Relaxed structures from a DFT study of the surface groups on Si(111), with one OH on each top Si atom

They can include metastable forms, forms that only their symmetry keeps from distorting, and reference structures, such as a clean host or a free molecule. Many lattices were held, and may come from another functional. Learned potentials proposed many of the starting structures, and made any amorphous part.

A slab (18 H, 9 O and 54 Si atoms), relaxed in r2SCAN+rVV10 with the first 27 atoms held:
81
Lattice="11.531 0 0 -5.7655 9.9861 0 0 0 21" pbc="T T F"
H 1.922 1.11 4.75
H 5.765 1.11 4.75
H 9.609 1.11 4.75
H 0 4.439 4.75
H 3.843 4.439 4.75
H 7.687 4.439 4.75
H -1.922 7.768 4.75
H 1.922 7.768 4.75
H 5.765 7.768 4.75
Si 1.922 1.11 6.245
Si 5.766 1.11 6.245
Si 9.609 1.11 6.245
Si 0 4.438 6.245
Si 3.844 4.438 6.245
Si 7.687 4.438 6.245
Si -1.922 7.767 6.245
Si 1.922 7.767 6.245
Si 5.766 7.767 6.245
Si 0 0 7.03
Si 3.844 0 7.03
Si 7.687 0 7.03
Si -1.922 3.329 7.03
Si 1.922 3.329 7.03
Si 5.766 3.329 7.03
Si -3.844 6.657 7.03
Si 0 6.657 7.03
Si 3.844 6.657 7.03
Si 0 0.001 9.378
Si 3.845 0.001 9.377
Si 7.688 0 9.377
Si -1.921 3.329 9.377
Si 1.922 3.329 9.377
Si 5.766 3.329 9.377
Si -3.843 6.657 9.377
Si 0 6.658 9.377
Si 3.844 6.658 9.377
Si 0.001 2.219 10.162
Si 3.845 2.219 10.162
Si 7.688 2.219 10.16
Si -1.921 5.548 10.162
Si 1.923 5.548 10.161
Si 5.766 5.548 10.162
Si -3.842 8.876 10.159
Si 0.001 8.877 10.163
Si 3.845 8.877 10.162
Si 0.001 2.191 12.516
Si 3.845 2.191 12.515
Si 7.689 2.19 12.511
Si -1.921 5.519 12.514
Si 1.923 5.519 12.513
Si 5.766 5.52 12.514
Si -3.842 8.848 12.511
Si 0.001 8.848 12.516
Si 3.845 8.848 12.515
Si 1.924 1.073 13.288
Si 5.768 1.075 13.289
Si 9.61 1.074 13.289
Si 0.001 4.403 13.289
Si 3.845 4.403 13.289
Si 7.688 4.402 13.288
Si -1.921 7.732 13.288
Si 1.924 7.73 13.289
Si 5.768 7.732 13.288
O 1.925 0.95 14.956
O 5.772 0.962 14.957
O 9.607 0.96 14.957
O 0 4.29 14.957
O 3.845 4.289 14.957
O 7.687 4.281 14.956
O -1.925 7.616 14.956
O 1.926 7.611 14.957
O 5.773 7.618 14.956
H 1.934 1.791 15.428
H 5.789 1.806 15.423
H 9.607 1.804 15.424
H 0.01 5.133 15.424
H 3.842 5.132 15.424
H 7.691 5.122 15.427
H -1.924 8.46 15.424
H 1.932 8.453 15.427
H 5.785 8.462 15.424

A slab (18 H, 9 O and 54 Si atoms), relaxed in rev-vdW-DF2 with the first 27 atoms held:
81
Lattice="11.531 0 0 -5.7655 9.9861 0 0 0 21" pbc="T T F"
H 1.922 1.11 4.75
H 5.765 1.11 4.75
H 9.609 1.11 4.75
H 0 4.439 4.75
H 3.843 4.439 4.75
H 7.687 4.439 4.75
H -1.922 7.768 4.75
H 1.922 7.768 4.75
H 5.765 7.768 4.75
Si 1.922 1.11 6.245
Si 5.766 1.11 6.245
Si 9.609 1.11 6.245
Si 0 4.438 6.245
Si 3.844 4.438 6.245
Si 7.687 4.438 6.245
Si -1.922 7.767 6.245
Si 1.922 7.767 6.245
Si 5.766 7.767 6.245
Si 0 0 7.03
Si 3.844 0 7.03
Si 7.687 0 7.03
Si -1.922 3.329 7.03
Si 1.922 3.329 7.03
Si 5.766 3.329 7.03
Si -3.844 6.657 7.03
Si 0 6.657 7.03
Si 3.844 6.657 7.03
Si 0 0.002 9.385
Si 3.845 0.002 9.385
Si 7.688 0.002 9.385
Si -1.921 3.331 9.385
Si 1.922 3.33 9.385
Si 5.766 3.331 9.385
Si -3.843 6.659 9.385
Si 0 6.66 9.385
Si 3.844 6.659 9.385
Si 0.001 2.221 10.179
Si 3.845 2.221 10.179
Si 7.689 2.221 10.177
Si -1.921 5.549 10.178
Si 1.923 5.549 10.177
Si 5.767 5.55 10.179
Si -3.842 8.878 10.176
Si 0.001 8.878 10.179
Si 3.845 8.878 10.179
Si 0.002 2.189 12.541
Si 3.845 2.19 12.54
Si 7.689 2.19 12.537
Si -1.921 5.518 12.539
Si 1.923 5.518 12.538
Si 5.766 5.518 12.54
Si -3.842 8.846 12.536
Si 0.001 8.847 12.54
Si 3.845 8.847 12.54
Si 1.925 1.072 13.319
Si 5.769 1.074 13.319
Si 9.611 1.073 13.319
Si 0.002 4.402 13.319
Si 3.845 4.402 13.32
Si 7.689 4.401 13.319
Si -1.921 7.731 13.319
Si 1.924 7.73 13.319
Si 5.768 7.731 13.319
O 1.925 0.939 15.002
O 5.771 0.95 15.003
O 9.608 0.948 15.003
O 0.002 4.278 15.003
O 3.842 4.277 15.004
O 7.688 4.27 15.003
O -1.923 7.605 15.003
O 1.924 7.6 15.003
O 5.77 7.607 15.003
H 1.935 1.789 15.482
H 5.788 1.802 15.478
H 9.609 1.8 15.479
H 0.009 5.13 15.478
H 3.845 5.128 15.48
H 7.692 5.12 15.482
H -1.927 8.457 15.479
H 1.935 8.45 15.481
H 5.787 8.459 15.478

A slab (18 H, 9 O and 54 Si atoms), relaxed in PBEsol with the first 27 atoms held:
81
Lattice="11.531 0 0 -5.7655 9.9861 0 0 0 21" pbc="T T F"
H 1.922 1.11 4.75
H 5.765 1.11 4.75
H 9.609 1.11 4.75
H 0 4.439 4.75
H 3.843 4.439 4.75
H 7.687 4.439 4.75
H -1.922 7.768 4.75
H 1.922 7.768 4.75
H 5.765 7.768 4.75
Si 1.922 1.11 6.245
Si 5.766 1.11 6.245
Si 9.609 1.11 6.245
Si 0 4.438 6.245
Si 3.844 4.438 6.245
Si 7.687 4.438 6.245
Si -1.922 7.767 6.245
Si 1.922 7.767 6.245
Si 5.766 7.767 6.245
Si 0 0 7.03
Si 3.844 0 7.03
Si 7.687 0 7.03
Si -1.922 3.329 7.03
Si 1.922 3.329 7.03
Si 5.766 3.329 7.03
Si -3.844 6.657 7.03
Si 0 6.657 7.03
Si 3.844 6.657 7.03
Si 0 0.001 9.377
Si 3.845 0.001 9.377
Si 7.687 0.001 9.377
Si -1.921 3.33 9.377
Si 1.922 3.33 9.377
Si 5.766 3.33 9.377
Si -3.843 6.658 9.377
Si 0 6.659 9.377
Si 3.844 6.658 9.377
Si 0.001 2.22 10.161
Si 3.845 2.22 10.161
Si 7.688 2.22 10.159
Si -1.921 5.548 10.161
Si 1.923 5.548 10.16
Si 5.766 5.549 10.161
Si -3.842 8.877 10.159
Si 0.001 8.877 10.163
Si 3.845 8.877 10.161
Si 0.002 2.184 12.515
Si 3.845 2.185 12.515
Si 7.689 2.184 12.511
Si -1.921 5.513 12.514
Si 1.923 5.513 12.513
Si 5.766 5.514 12.514
Si -3.842 8.842 12.511
Si 0.001 8.842 12.517
Si 3.845 8.842 12.514
Si 1.924 1.067 13.288
Si 5.768 1.069 13.289
Si 9.61 1.068 13.289
Si 0.001 4.397 13.289
Si 3.845 4.397 13.289
Si 7.688 4.396 13.288
Si -1.921 7.726 13.289
Si 1.924 7.725 13.289
Si 5.768 7.726 13.289
O 1.924 0.944 14.965
O 5.772 0.956 14.966
O 9.608 0.953 14.965
O 0.002 4.283 14.965
O 3.843 4.282 14.965
O 7.687 4.275 14.964
O -1.923 7.61 14.965
O 1.925 7.605 14.965
O 5.771 7.611 14.965
H 1.937 1.801 15.43
H 5.791 1.815 15.426
H 9.611 1.812 15.426
H 0.01 5.142 15.426
H 3.846 5.141 15.427
H 7.692 5.132 15.429
H -1.926 8.468 15.427
H 1.937 8.462 15.43
H 5.79 8.47 15.426
